Relaxed point defects in K2SrCu2Ge2Se6 (C2)

Each is one defect in a periodic cell, named by the atoms that it adds and removes. Nearby atoms may have rearranged, and its site needn't be the most stable one. Unless it was free, the lattice is the bulk crystal's, which may come from another functional.

Sr in place of one Se atom (Cu8Ge8K8Se23Sr5, charge +2), loosely relaxed in r2SCAN:
52
Lattice="0 -12.0879 0 5.9088 -6.044 -8.7153 8.0919 -6.044 8.7349" pbc="T T T"
Ge 6.103 -6.479 -7.173
Se 7.116 -12.085 -6.883
Se 7.102 -16.342 -6.473
K 4.504 -8.363 -4.473
K 4.536 -15.958 -4.439
K 8.238 -13.961 -4.4
K 8.164 -10.277 -4.393
Sr 8.221 -18.186 -4.273
Se 9.469 -20.174 -2.193
Se 5.807 -6.136 -2.172
Se 9.397 -16.25 -2.116
Se 2.351 -8.094 -2.055
Se 5.925 -14.21 -1.972
Se 5.776 -10.315 -2.011
Se 2.409 -4.151 -2.011
Se 2.273 -12.079 -1.895
Se 9.218 -12.102 -1.871
Cu 7.044 -16.257 -1.607
Cu 3.476 -10.092 -1.491
Cu 10.499 -10.168 -1.416
Ge 3.497 -6.146 -1.36
Ge 10.536 -18.211 -1.268
Ge 6.941 -12.205 -1.176
Sr 7.027 -8.246 -0.105
Sr 3.533 -14.143 -0.015
Sr 10.57 -14.132 0.051
Sr 0.094 -8.42 0.08
Cu 13.393 -17.314 0.521
Ge 3.481 -6.166 1.092
Ge 10.323 -18.279 1.169
Ge 6.982 -12.236 1.293
Cu 10.497 -10.322 1.336
Cu 6.89 -16.219 1.431
Cu 3.497 -10.192 1.689
Se 11.444 -20.288 1.768
Se 8.081 -18.217 1.911
Se 11.652 -16.467 1.89
Se 8.085 -14.245 1.909
Se 8.201 -10.32 1.934
Se 4.608 -8.123 1.854
Se 4.587 -4.231 1.931
Se 11.825 -12.172 2.057
Se 4.705 -12.176 2.224
K 9.245 -16.255 4.365
K 6.076 -14.363 4.443
K 6.03 -9.866 4.352
K 9.333 -8.075 4.372
Se 6.904 -16.4 6.847
Se 7.063 -8.057 6.849
Se 6.986 -12.105 6.982
Cu 8.218 -10.047 7.141
Ge 8.165 -18.225 7.782

Sr in place of one Se atom (Cu8Ge8K8Se23Sr5, charge +4), loosely relaxed in r2SCAN:
52
Lattice="0 -12.0879 0 5.9088 -6.044 -8.7153 8.0919 -6.044 8.7349" pbc="T T T"
Ge 5.935 -6.092 -7.411
Cu 5.927 -10.113 -7.278
Se 7.241 -12.018 -6.887
Se 7.274 -16.343 -6.606
Se 6.989 -8.08 -6.527
K 4.575 -15.962 -4.395
K 8.097 -14.014 -4.386
K 8.323 -10.312 -4.372
K 4.389 -8.33 -4.358
Sr 7.982 -18.302 -4.191
Se 9.351 -16.341 -2.161
Se 2.246 -4.53 -2.209
Se 9.454 -20.238 -2.118
Se 5.784 -6.163 -2.123
Se 2.326 -12.253 -1.976
Se 5.931 -10.355 -2.011
Se 9.316 -12.222 -1.868
Se 5.869 -14.3 -1.801
Se 2.485 -8.37 -1.58
Cu 7.059 -16.306 -1.502
Cu 3.669 -10.417 -1.539
Cu 10.542 -10.23 -1.491
Ge 10.577 -18.25 -1.317
Ge 6.994 -12.301 -1.289
Ge 3.537 -6.225 -1.235
Sr 3.164 -14.55 -0.153
Sr 10.622 -14.306 0.011
Sr 6.996 -8.196 -0.035
Sr 13.872 -20.159 0.07
Cu 2.962 -9.18 0.657
Ge 10.459 -18.231 1.138
Ge 7.472 -12.235 1.108
Ge 3.638 -6.026 1.211
Cu 7.09 -16.153 1.325
Cu 10.576 -10.228 1.34
Se 11.469 -20.229 1.915
Se 8.212 -18.147 1.861
Se 4.795 -4.079 1.922
Se 11.718 -16.407 1.959
Se 8.23 -14.194 2.038
Se 11.768 -12.139 2.031
Se 8.263 -10.271 1.966
Se 4.578 -8.06 1.981
K 9.321 -16.282 4.417
K 6.074 -14.445 4.448
K 5.976 -9.795 4.403
K 9.274 -8.146 4.358
Se 6.885 -12.138 6.611
Se 6.966 -16.367 6.865
Se 7.172 -8.197 6.955
Cu 8.156 -10.282 7.412
Ge 8.196 -18.249 7.599

Sr in place of one Se atom (Cu8Ge8K8Se23Sr5, charge +3, atomic moments summing to 0.6 μB), loosely relaxed in r2SCAN:
52
Lattice="0 -12.0879 0 5.9088 -6.044 -8.7153 8.0919 -6.044 8.7349" pbc="T T T"
Ge 5.958 -6.099 -7.425
Cu 5.935 -10.11 -7.295
Se 7.234 -12.033 -6.897
Se 7.293 -16.337 -6.628
Se 7.041 -8.085 -6.563
K 4.603 -15.92 -4.379
K 8.114 -13.989 -4.366
K 8.29 -10.321 -4.359
K 4.455 -8.379 -4.352
Sr 8.004 -18.291 -4.204
Se 9.375 -16.33 -2.177
Se 2.296 -4.475 -2.164
Se 9.476 -20.229 -2.137
Se 5.815 -6.181 -2.122
Se 2.298 -12.264 -2.026
Se 5.933 -10.396 -2.001
Se 9.285 -12.185 -1.883
Se 5.928 -14.276 -1.84
Cu 3.663 -10.434 -1.566
Se 2.489 -8.362 -1.607
Cu 7.074 -16.302 -1.519
Cu 10.529 -10.234 -1.424
Ge 10.599 -18.239 -1.34
Ge 3.563 -6.225 -1.245
Ge 7.022 -12.292 -1.08
Sr 3.32 -14.469 -0.159
Sr 10.531 -14.198 0.031
Sr 7.026 -8.269 -0.042
Sr 13.883 -20.175 0.057
Cu 2.982 -9.188 0.626
Ge 10.463 -18.221 1.113
Ge 3.635 -6.039 1.202
Cu 10.566 -10.261 1.344
Cu 7.113 -16.135 1.4
Ge 6.956 -12.238 1.414
Se 8.213 -18.168 1.824
Se 11.46 -20.233 1.888
Se 11.712 -16.374 1.901
Se 8.263 -10.314 1.928
Se 4.8 -4.11 1.936
Se 8.217 -14.172 2.045
Se 4.588 -8.07 1.962
Se 11.812 -12.135 2.078
K 6.004 -9.858 4.34
K 9.222 -8.193 4.308
K 9.309 -16.262 4.362
K 6.076 -14.432 4.423
Se 6.918 -12.139 6.606
Se 6.955 -16.372 6.863
Se 7.124 -8.209 6.957
Cu 8.18 -10.266 7.398
Ge 8.178 -18.269 7.577

Cu in place of one K atom (Cu9Ge8K7Se24Sr4, charge +2), relaxed in r2SCAN:
52
Lattice="0 -12.0879 0 5.9088 -6.044 -8.7153 8.0919 -6.044 8.7349" pbc="T T T"
Ge 5.755 -6.079 -7.261
Cu 5.823 -10.055 -7.162
Se 7.16 -12.009 -6.972
Se 7.063 -16.278 -6.704
Se 6.468 -8.008 -6.011
K 4.697 -15.853 -4.353
K 8.195 -14.195 -4.369
K 8.229 -10.163 -4.351
Cu 4.785 -7.418 -4.327
Se 2.986 -7.995 -2.755
Se 5.877 -6.089 -2.354
Se 5.849 -10.463 -2.085
Se 9.464 -20.294 -1.985
Se 9.425 -16.383 -1.967
Se 2.34 -4.187 -2.006
Se 9.269 -12.24 -1.873
Se 5.869 -14.331 -1.759
Se 2.287 -12.024 -1.724
Cu 3.569 -10.018 -1.621
Cu 7.155 -16.271 -1.461
Ge 3.647 -6.071 -1.46
Ge 10.602 -18.328 -1.257
Cu 10.472 -10.25 -1.315
Ge 6.999 -12.297 -1.152
Sr 6.97 -8.249 -0.152
Sr 0.102 -8.19 -0.107
Sr 3.337 -14.253 0.178
Sr 10.528 -14.274 0.158
Ge 3.516 -6.204 1.008
Ge 10.507 -18.312 1.17
Cu 3.405 -10.344 1.248
Cu 7.061 -16.271 1.272
Ge 6.915 -12.269 1.277
Cu 10.367 -10.195 1.473
Se 4.458 -8.263 1.705
Se 11.618 -20.322 1.842
Se 8.227 -18.267 1.862
Se 4.748 -4.373 1.85
Se 8.049 -14.231 2.016
Se 8.092 -10.319 1.976
Se 11.652 -16.475 2.102
Se 4.676 -12.186 2.087
Se 11.614 -12.101 2.32
K 9.274 -16.223 4.374
K 5.803 -14.37 4.368
K 5.805 -10.001 4.369
K 9.289 -8.147 4.385
Se 6.935 -12.19 6.651
Se 6.881 -16.447 6.884
Se 7.135 -8.241 7.019
Cu 8.169 -10.319 7.482
Ge 8.103 -6.194 7.728

Cu in place of one K atom (Cu9Ge8K7Se24Sr4, charge -2), loosely relaxed in r2SCAN:
52
Lattice="0 -12.0879 0 5.9088 -6.044 -8.7153 8.0919 -6.044 8.7349" pbc="T T T"
Ge 5.904 -6.202 -7.595
Cu 5.899 -10.137 -7.203
Se 7.191 -16.374 -7.116
Se 7.135 -12.111 -6.771
Se 7.015 -8.105 -6.693
Se 4 -14.588 -5.575
K 7.49 -14.515 -4.553
K 8.143 -10.074 -4.353
K 4.563 -7.985 -4.418
Cu 4.055 -15.043 -3.303
Se 9.22 -16.332 -2.355
Se 2.276 -12.177 -2.108
Se 9.218 -12.244 -2.145
Se 9.456 -20.234 -2.006
Se 5.774 -6.19 -1.99
Se 2.415 -4.196 -1.991
Se 5.775 -10.285 -1.936
Se 2.275 -8.124 -1.865
Se 5.845 -14.286 -1.777
Cu 10.462 -10.267 -1.683
Cu 7.023 -16.335 -1.499
Cu 3.439 -10.161 -1.476
Ge 10.498 -18.11 -1.258
Ge 7.007 -12.207 -1.253
Ge 3.529 -6.192 -1.237
Sr 10.431 -14.452 -0.177
Sr 7.103 -8.173 0.031
Sr 3.435 -14.153 0.072
Sr 13.543 -20.221 0.269
Ge 7.111 -12.183 1.212
Ge 3.493 -6.159 1.204
Ge 10.764 -18.436 1.25
Cu 3.61 -10.227 1.259
Cu 7.009 -16.248 1.39
Se 11.712 -12.284 1.71
Se 8.364 -18.151 1.878
Se 8.139 -14.21 1.909
Se 4.562 -8.153 1.944
Se 11.691 -16.264 1.961
Se 4.845 -12.133 1.972
Se 8.337 -10.299 2.029
Se 4.693 -4.243 1.961
Cu 10.731 -10.226 2.236
K 9.344 -16.112 4.317
K 5.78 -10.041 4.3
K 9.151 -8.099 4.279
K 5.837 -14.232 4.353
Se 6.911 -12.144 6.635
Se 6.909 -16.327 6.747
Se 6.984 -8.151 6.669
Cu 8.128 -10.167 7.12
Ge 8.113 -18.279 7.422

Cu in place of one K atom (Cu9Ge8K7Se24Sr4, charge -4), relaxed in r2SCAN:
52
Lattice="0 -12.0879 0 5.9088 -6.044 -8.7153 8.0919 -6.044 8.7349" pbc="T T T"
Ge 5.916 -6.184 -7.56
Cu 5.882 -10.109 -7.253
Se 7.141 -16.336 -7.017
Se 7.119 -12.085 -6.788
Se 7.102 -8.122 -6.839
Se 3.974 -14.446 -5.683
K 7.731 -14.366 -4.564
K 4.602 -8.038 -4.439
K 8.104 -10.028 -4.343
Cu 4.028 -15.353 -3.564
Se 9.231 -16.341 -2.411
Se 5.778 -14.701 -2.154
Se 9.114 -12.222 -2.181
Se 2.296 -12.088 -2.02
Se 5.74 -10.133 -2.046
Se 2.427 -4.219 -1.996
Se 9.451 -20.264 -1.947
Se 5.789 -6.513 -1.857
Cu 6.992 -16.637 -1.809
Cu 10.464 -10.318 -1.771
Se 2.18 -8.09 -1.845
Cu 3.45 -10.057 -1.493
Ge 10.473 -18.097 -1.262
Ge 6.742 -12.306 -1.278
Ge 3.524 -6.222 -1.235
Sr 10.299 -14.344 -0.212
Sr 3.724 -14.106 -0.043
Sr 7.187 -8.517 0.202
Sr 13.532 -20.214 0.272
Ge 10.739 -18.407 1.24
Ge 7.192 -11.913 1.237
Ge 3.492 -6.147 1.204
Cu 3.568 -10.215 1.332
Cu 7.011 -16.173 1.461
Se 8.318 -18.136 1.836
Se 11.72 -12.279 1.774
Se 11.663 -16.2 1.889
Se 8.096 -14.113 1.934
Se 4.844 -12.085 2.03
Se 4.549 -8.142 1.982
Se 4.685 -4.23 1.985
Cu 10.786 -10.231 2.406
Se 8.436 -10.234 2.621
K 9.338 -16.053 4.281
K 5.802 -14.179 4.332
K 5.786 -10.023 4.358
K 9.231 -7.874 4.386
Se 6.893 -12.172 6.643
Se 6.918 -16.328 6.732
Se 7.004 -8.167 6.737
Cu 8.154 -10.213 7.07
Ge 8.119 -18.264 7.464

Cu in place of one K atom (Cu9Ge8K7Se24Sr4, charge +1, atomic moments summing to 0.8 μB), relaxed in r2SCAN:
52
Lattice="0 -12.0879 0 5.9088 -6.044 -8.7153 8.0919 -6.044 8.7349" pbc="T T T"
Ge 5.752 -6.096 -7.255
Cu 5.839 -10.051 -7.167
Se 7.155 -12.026 -6.987
Se 7.049 -16.282 -6.705
Se 6.511 -8.015 -6.028
K 4.699 -15.878 -4.358
K 8.193 -14.199 -4.364
K 8.219 -10.174 -4.345
Cu 4.791 -7.444 -4.325
Se 2.969 -8.021 -2.735
Se 5.892 -6.087 -2.332
Se 5.842 -10.441 -2.07
Se 9.464 -20.269 -2
Se 9.443 -16.343 -1.959
Se 2.36 -4.195 -2.006
Se 9.264 -12.239 -1.871
Se 5.865 -14.307 -1.769
Se 2.276 -12.044 -1.725
Cu 3.555 -10.045 -1.579
Cu 7.15 -16.261 -1.48
Ge 3.656 -6.098 -1.469
Ge 10.593 -18.304 -1.258
Cu 10.457 -10.238 -1.337
Ge 6.989 -12.285 -1.153
Sr 6.981 -8.233 -0.156
Sr 0.098 -8.202 -0.119
Sr 3.332 -14.259 0.183
Sr 10.521 -14.261 0.165
Ge 3.517 -6.206 1.003
Ge 10.515 -18.305 1.174
Cu 7.071 -16.26 1.293
Ge 6.923 -12.248 1.28
Cu 3.406 -10.339 1.285
Cu 10.365 -10.219 1.49
Se 4.469 -8.259 1.713
Se 11.606 -20.324 1.832
Se 4.751 -4.37 1.846
Se 8.233 -18.265 1.863
Se 8.048 -14.213 2.02
Se 8.069 -10.281 1.965
Se 11.654 -16.456 2.086
Se 4.675 -12.197 2.089
Se 11.612 -12.121 2.311
K 9.287 -16.217 4.367
K 5.801 -14.374 4.364
K 5.804 -10.012 4.365
K 9.291 -8.152 4.381
Se 6.931 -12.196 6.646
Se 6.873 -16.448 6.877
Se 7.13 -8.249 7.02
Cu 8.183 -10.325 7.461
Ge 8.094 -6.199 7.729

Cu in place of one K atom (Cu9Ge8K7Se24Sr4, charge -1, atomic moments summing to 0.7 μB), relaxed in r2SCAN:
52
Lattice="0 -12.0879 0 5.9088 -6.044 -8.7153 8.0919 -6.044 8.7349" pbc="T T T"
Ge 5.928 -6.192 -7.572
Cu 5.885 -10.168 -7.237
Se 7.188 -16.374 -7.007
Se 7.138 -12.126 -6.774
Se 7.011 -8.141 -6.739
K 7.802 -14.482 -4.502
K 8.159 -10.069 -4.37
K 4.623 -8.03 -4.396
Cu 3.985 -14.777 -3.446
Se 9.203 -12.282 -2.168
Se 9.294 -16.393 -2.055
Se 2.278 -12.199 -2.124
Se 2.45 -4.183 -2.133
Se 5.776 -10.283 -1.961
Se 5.792 -6.176 -2.003
Se 9.487 -20.298 -1.937
Se 5.836 -14.284 -1.922
Se 2.308 -8.124 -1.892
Cu 10.475 -10.343 -1.659
Cu 7.015 -16.317 -1.459
Cu 3.441 -10.18 -1.49
Ge 6.981 -12.217 -1.294
Ge 3.544 -6.164 -1.285
Ge 10.566 -18.261 -1.14
Sr 10.462 -14.317 -0.081
Sr 3.445 -14.189 0.023
Sr 7.061 -8.169 0.027
Sr 13.722 -20.256 0.177
Ge 7.068 -12.207 1.176
Ge 3.484 -6.146 1.167
Cu 7.001 -16.242 1.348
Cu 3.597 -10.208 1.268
Ge 10.688 -18.416 1.422
Se 11.756 -12.221 1.826
Se 8.303 -18.156 1.946
Se 8.104 -14.212 1.912
Se 4.813 -12.139 1.941
Se 4.556 -8.135 1.936
Se 4.694 -4.243 1.922
Se 11.685 -16.286 1.995
Se 8.277 -10.311 1.983
Cu 10.667 -10.163 2.097
Se 11.891 -20.42 2.931
K 9.318 -16.089 4.344
K 5.818 -14.256 4.342
K 5.719 -10.082 4.348
K 8.995 -8.143 4.293
Se 6.911 -16.365 6.746
Se 6.924 -12.164 6.682
Se 6.986 -8.193 6.753
Cu 8.194 -10.194 7.132
Ge 8.122 -6.212 7.438

Cu in place of one Sr atom (Cu9Ge8K8Se24Sr3, charge +1, atomic moments summing to 1.6 μB), relaxed in r2SCAN:
52
Lattice="0 -12.0879 0 5.9088 -6.044 -8.7153 8.0919 -6.044 8.7349" pbc="T T T"
Ge 5.867 -6.063 -7.543
Cu 5.988 -10.039 -7.265
Se 6.942 -16.025 -7.187
Se 7.095 -12.071 -6.765
Se 7.017 -7.96 -6.662
K 4.726 -16.105 -4.396
K 8.118 -14.257 -4.428
K 8.17 -10.05 -4.354
K 4.569 -8.21 -4.323
Se 9.393 -16.429 -1.986
Se 2.255 -12.178 -2.038
Se 9.242 -12.178 -2.023
Se 5.679 -6.155 -2.003
Se 2.294 -4.302 -1.969
Se 9.426 -20.276 -1.918
Se 5.956 -14.291 -1.9
Se 5.746 -10.332 -1.944
Se 2.184 -8.205 -1.69
Cu 7.074 -16.353 -1.404
Cu 3.435 -10.178 -1.394
Cu 10.496 -10.246 -1.411
Ge 10.592 -18.335 -1.188
Ge 6.993 -12.241 -1.231
Ge 3.435 -6.209 -1.149
Cu 13.806 -20.492 -0.18
Sr 3.47 -14.244 0.016
Sr 10.47 -14.245 0.007
Sr 6.977 -8.149 0.019
Ge 10.619 -18.283 1.223
Ge 6.955 -12.2 1.211
Cu 3.414 -10.095 1.295
Ge 3.446 -6.134 1.279
Cu 7.039 -16.304 1.385
Cu 10.52 -10.145 1.383
Se 11.851 -20.302 1.69
Se 8.217 -10.306 1.939
Se 8.357 -18.215 2.018
Se 11.741 -16.33 1.981
Se 8.033 -14.2 1.967
Se 4.68 -12.062 1.952
Se 11.719 -12.129 1.984
Se 4.558 -8.116 2.005
Se 4.741 -4.253 1.972
K 9.378 -8.261 4.333
K 9.259 -16.069 4.406
K 5.759 -14.224 4.382
K 5.853 -10.112 4.38
Se 7.023 -8.21 6.792
Se 6.924 -16.241 6.927
Se 7.037 -12.404 7.004
Cu 8.094 -10.284 7.422
Ge 8.102 -18.268 7.491

Cu in place of one Sr atom (Cu9Ge8K8Se24Sr3, charge -3), loosely relaxed in r2SCAN:
52
Lattice="0 -12.0879 0 5.9088 -6.044 -8.7153 8.0919 -6.044 8.7349" pbc="T T T"
Ge 5.879 -6.115 -7.495
Cu 5.929 -10.154 -7.249
Se 6.933 -16.151 -6.884
Se 7 -8.093 -6.782
Se 7.122 -12.113 -6.683
K 8.16 -14.26 -4.419
K 8.241 -9.968 -4.419
K 4.662 -16.118 -4.341
K 4.64 -8.288 -4.314
Se 9.663 -12.141 -2.576
Se 5.939 -14.186 -2.06
Se 2.299 -12.153 -1.999
Se 5.889 -10.331 -1.989
Se 5.655 -6.195 -1.993
Se 9.435 -20.222 -1.947
Se 9.215 -16.333 -1.892
Se 2.325 -4.179 -1.844
Cu 10.59 -10.185 -1.67
Se 2.2 -8.201 -1.718
Cu 6.866 -16.287 -1.49
Cu 3.557 -10.143 -1.499
Ge 10.562 -18.213 -1.262
Ge 7.362 -12.255 -1.259
Ge 3.391 -6.212 -1.166
Sr 10.288 -14.022 -0.092
Sr 6.999 -8.247 0.006
Cu 13.916 -21.109 0.069
Sr 3.72 -14.016 0.104
Ge 10.611 -18.299 1.173
Ge 6.647 -12.262 1.267
Ge 3.444 -6.124 1.269
Cu 7.136 -16.293 1.502
Cu 10.44 -10.16 1.51
Se 11.8 -20.302 1.713
Cu 3.403 -10.183 1.679
Se 11.679 -16.274 1.865
Se 4.788 -4.243 1.908
Se 8.349 -18.29 2.007
Se 11.704 -12.162 2.015
Se 8.112 -10.335 2.002
Se 4.564 -8.134 1.955
Se 8.072 -14.195 2.062
Se 4.333 -12.133 2.583
K 9.36 -8.3 4.332
K 9.342 -16.112 4.355
K 5.85 -14.243 4.427
K 5.758 -9.966 4.43
Se 6.884 -12.112 6.698
Se 7.008 -8.083 6.789
Se 7.059 -16.14 6.907
Cu 8.073 -10.149 7.26
Ge 8.125 -18.191 7.509

Cu in place of one Ge atom (Cu9Ge7K8Se24Sr4, charge +1), relaxed in r2SCAN:
52
Lattice="0 -12.0879 0 5.9088 -6.044 -8.7153 8.0919 -6.044 8.7349" pbc="T T T"
Cu 5.912 -10.138 -7.292
Cu 5.799 -6.234 -7.314
Se 7.148 -16.44 -6.882
Se 7.051 -8.137 -6.849
Se 7.134 -12.105 -6.739
K 4.738 -16.17 -4.431
K 8.183 -14.284 -4.389
K 8.195 -10.015 -4.364
K 4.691 -8.132 -4.438
Se 9.307 -16.375 -1.965
Se 5.92 -14.19 -1.991
Se 9.243 -12.151 -2.032
Se 5.804 -10.278 -1.969
Se 2.434 -8.139 -1.984
Se 5.781 -6.104 -2.014
Se 2.349 -4.247 -1.963
Se 9.453 -20.264 -1.914
Se 2.229 -12.142 -1.82
Cu 6.999 -16.227 -1.435
Cu 3.503 -10.189 -1.439
Cu 10.498 -10.234 -1.395
Ge 6.998 -12.201 -1.251
Ge 10.536 -18.258 -1.218
Ge 3.532 -6.165 -1.247
Sr 3.57 -14.24 0.027
Sr 10.429 -14.23 -0.009
Sr 0.022 -8.217 -0.012
Sr 7 -8.15 -0.007
Ge 10.495 -18.244 1.226
Ge 6.992 -12.205 1.208
Ge 3.496 -6.162 1.203
Cu 7.023 -16.263 1.399
Cu 10.373 -10.065 1.389
Cu 3.477 -10.207 1.467
Se 11.654 -12.008 1.726
Se 11.598 -20.22 1.985
Se 8.257 -18.2 2.021
Se 11.714 -16.344 1.993
Se 8.054 -14.195 1.973
Se 4.761 -12.128 2.025
Se 8.108 -10.268 2.005
Se 4.572 -8.165 1.951
Se 4.722 -4.296 1.99
K 9.302 -16.146 4.407
K 5.81 -14.271 4.384
K 5.795 -10.038 4.417
K 9.314 -8.192 4.432
Se 6.886 -12.162 6.739
Se 6.898 -16.394 6.852
Se 7.043 -8.186 6.922
Cu 8.141 -10.228 7.318
Ge 8.069 -6.182 7.674

Cu in place of one Ge atom (Cu9Ge7K8Se24Sr4, charge -1, atomic moments summing to 1.5 μB), relaxed in r2SCAN:
52
Lattice="0 -12.0879 0 5.9088 -6.044 -8.7153 8.0919 -6.044 8.7349" pbc="T T T"
Sr 5.918 -14.387 -8.692
Cu 5.822 -6.194 -7.292
Cu 5.956 -10.182 -7.245
Se 7.176 -16.389 -6.742
Se 7.137 -12.19 -6.732
Se 7.021 -8.163 -6.743
K 4.746 -16.155 -4.415
K 8.195 -14.293 -4.352
K 8.188 -10.057 -4.368
K 4.682 -8.126 -4.425
Se 9.252 -12.145 -1.99
Se 5.773 -6.102 -1.99
Se 9.418 -20.226 -1.936
Se 9.327 -16.318 -1.884
Se 5.9 -14.191 -1.93
Se 2.233 -12.13 -1.939
Se 5.811 -10.284 -1.936
Se 2.431 -8.139 -1.95
Se 2.325 -4.247 -1.937
Cu 7.004 -16.228 -1.416
Cu 3.496 -10.196 -1.408
Cu 10.503 -10.189 -1.406
Ge 10.526 -18.25 -1.192
Ge 7.006 -12.206 -1.207
Ge 3.519 -6.158 -1.214
Sr 3.432 -14.163 0.043
Sr 10.582 -14.142 0.048
Sr 7.005 -8.155 0.005
Ge 6.982 -12.213 1.247
Ge 3.497 -6.167 1.234
Ge 10.494 -18.237 1.252
Cu 6.998 -16.244 1.444
Cu 3.524 -10.154 1.533
Cu 10.4 -10.139 1.463
Se 11.564 -20.229 1.986
Se 8.24 -18.192 2.03
Se 11.723 -16.345 1.992
Se 8.09 -14.201 1.962
Se 11.645 -12.059 1.962
Se 8.098 -10.262 2.007
Se 4.643 -8.107 2.006
Se 4.686 -4.244 1.956
Se 4.745 -12.147 2.051
K 9.306 -16.133 4.412
K 5.817 -14.296 4.397
K 5.788 -10.076 4.441
K 9.311 -8.189 4.431
Se 6.891 -16.398 6.758
Se 6.883 -12.19 6.79
Se 7.039 -8.159 6.791
Cu 8.095 -10.203 7.305
Ge 8.084 -6.177 7.75

Cu in place of one Ge atom (Cu9Ge7K8Se24Sr4, charge -3), relaxed in r2SCAN:
52
Lattice="0 -12.0879 0 5.9088 -6.044 -8.7153 8.0919 -6.044 8.7349" pbc="T T T"
Sr 5.932 -14.553 -8.658
Cu 5.844 -6.152 -7.303
Cu 5.967 -10.263 -7.221
Se 7.15 -12.268 -6.76
Se 6.932 -8.222 -6.666
Se 7.185 -16.346 -6.606
K 4.788 -16.15 -4.427
K 8.19 -10.1 -4.415
K 4.677 -8.126 -4.421
K 8.206 -14.29 -4.343
Se 2.252 -12.104 -2.086
Se 9.391 -20.185 -1.985
Se 9.261 -12.146 -1.971
Se 5.784 -6.1 -1.98
Se 5.857 -14.198 -1.887
Se 5.831 -10.292 -1.94
Se 2.431 -8.139 -1.94
Se 2.323 -4.245 -1.93
Se 9.347 -16.254 -1.818
Cu 10.516 -10.152 -1.482
Cu 7.009 -16.218 -1.407
Cu 3.501 -10.203 -1.434
Ge 10.517 -18.233 -1.183
Ge 7.007 -12.225 -1.195
Ge 3.522 -6.154 -1.206
Sr 7.017 -8.173 -0.001
Sr 3.236 -14.068 0.068
Sr 10.778 -14.045 0.09
Ge 3.506 -6.165 1.239
Ge 10.485 -18.249 1.259
Ge 6.967 -12.236 1.257
Cu 6.991 -16.243 1.451
Cu 10.391 -10.212 1.555
Cu 3.53 -10.094 1.559
Se 11.542 -20.264 1.943
Se 8.13 -14.217 1.917
Se 4.664 -4.186 1.891
Se 8.218 -18.207 2.026
Se 11.724 -16.369 1.982
Se 4.718 -12.132 2.035
Se 8.067 -10.269 2.007
Se 4.702 -8.065 2.028
Se 11.627 -12.09 2.153
K 9.301 -16.108 4.383
K 5.818 -14.263 4.361
K 5.763 -10.117 4.45
K 9.353 -8.203 4.402
Se 6.876 -16.375 6.602
Se 7.053 -8.155 6.64
Se 6.885 -12.209 6.831
Cu 8.073 -10.183 7.292
Ge 8.09 -6.152 7.796

Cu in place of one Ge atom (Cu9Ge7K8Se24Sr4, charge -2, atomic moments summing to 0.8 μB), relaxed in r2SCAN:
52
Lattice="0 -12.0879 0 5.9088 -6.044 -8.7153 8.0919 -6.044 8.7349" pbc="T T T"
Cu 5.899 -6.217 -7.319
Cu 5.977 -10.24 -7.144
Se 7.196 -16.338 -6.906
Se 7.158 -12.255 -6.722
Se 6.994 -8.213 -6.59
K 4.807 -16.179 -4.48
K 8.169 -14.358 -4.387
K 8.194 -10.126 -4.359
K 4.655 -8.149 -4.408
Se 9.402 -20.218 -1.956
Se 9.235 -12.171 -1.985
Se 2.223 -12.103 -2
Se 2.422 -8.12 -1.959
Se 5.773 -6.093 -1.986
Se 9.323 -16.293 -1.873
Se 5.84 -14.197 -1.901
Se 5.794 -10.297 -1.908
Se 2.329 -4.232 -1.915
Cu 6.998 -16.21 -1.422
Cu 3.467 -10.183 -1.377
Cu 10.488 -10.201 -1.416
Ge 10.505 -18.243 -1.193
Ge 6.985 -12.23 -1.191
Ge 3.52 -6.151 -1.201
Sr 13.989 -20.386 0.012
Sr 7.011 -8.165 0.004
Sr 3.291 -14.091 0.109
Sr 10.644 -14.123 0.065
Ge 3.507 -6.163 1.248
Ge 10.49 -18.25 1.255
Ge 6.986 -12.229 1.261
Cu 6.989 -16.247 1.452
Cu 10.442 -10.227 1.49
Cu 3.576 -10.111 1.482
Se 4.673 -4.207 1.921
Se 11.551 -20.26 1.952
Se 8.228 -18.201 2.028
Se 11.726 -16.367 1.984
Se 8.109 -14.218 1.953
Se 11.683 -12.133 2.019
Se 8.12 -10.276 1.991
Se 4.689 -8.074 2.033
Se 4.75 -12.121 2.059
K 9.299 -16.12 4.395
K 5.794 -14.278 4.371
K 5.802 -10.04 4.443
K 9.343 -8.2 4.42
Se 6.872 -16.364 6.707
Se 6.859 -12.15 6.764
Se 7.059 -8.118 6.769
Cu 8.092 -10.171 7.32
Ge 8.093 -18.192 7.779

Cu in place of one Se atom (Cu9Ge8K8Se23Sr4, charge +1), loosely relaxed in r2SCAN:
52
Lattice="0 -12.0879 0 5.9088 -6.044 -8.7153 8.0919 -6.044 8.7349" pbc="T T T"
Sr 6.062 -14.625 -8.517
Ge 5.921 -6.509 -7.451
Se 7.155 -12.223 -6.677
Se 7.198 -16.722 -6.503
K 4.756 -16.066 -4.364
K 8.119 -10.033 -4.369
K 4.662 -8.044 -4.367
K 8.241 -14.316 -4.339
Se 2.309 -12.069 -1.998
Se 9.275 -12.05 -2.046
Se 5.825 -6.059 -1.954
Se 9.488 -20.176 -1.897
Se 9.39 -16.29 -1.923
Se 5.978 -14.142 -1.894
Se 5.833 -10.213 -1.903
Se 2.408 -8.066 -1.925
Se 2.484 -4.144 -1.933
Cu 7.068 -16.19 -1.379
Cu 3.514 -10.099 -1.412
Cu 10.558 -10.144 -1.389
Ge 7.05 -12.127 -1.19
Ge 3.569 -6.126 -1.194
Ge 10.549 -18.194 -1.143
Sr 3.57 -14.063 0.023
Sr 10.339 -14.052 0.028
Sr 7.063 -8.104 0.064
Cu 13.551 -17.419 0.638
Cu 13.455 -14.845 0.602
Ge 3.491 -6.173 1.241
Ge 10.492 -18.14 1.283
Ge 7.053 -12.138 1.274
Cu 10.556 -10.012 1.413
Cu 6.926 -16.184 1.485
Cu 3.476 -10.183 1.478
Se 11.881 -16.215 1.933
Se 11.734 -12.018 1.918
Se 11.637 -20.088 2.031
Se 8.059 -14.161 2.033
Se 8.261 -10.231 2.019
Se 4.595 -8.153 1.96
Se 4.607 -4.201 1.992
Se 8.253 -18.076 2.088
Se 4.812 -12.083 2.073
K 9.362 -16.026 4.407
K 5.819 -14.216 4.421
K 5.885 -10.039 4.443
K 9.341 -8.119 4.415
Se 6.929 -16.323 6.685
Se 7.052 -8.15 6.976
Se 7.024 -12.183 7.113
Cu 8.297 -10.157 7.219
Ge 8.165 -18.135 7.584
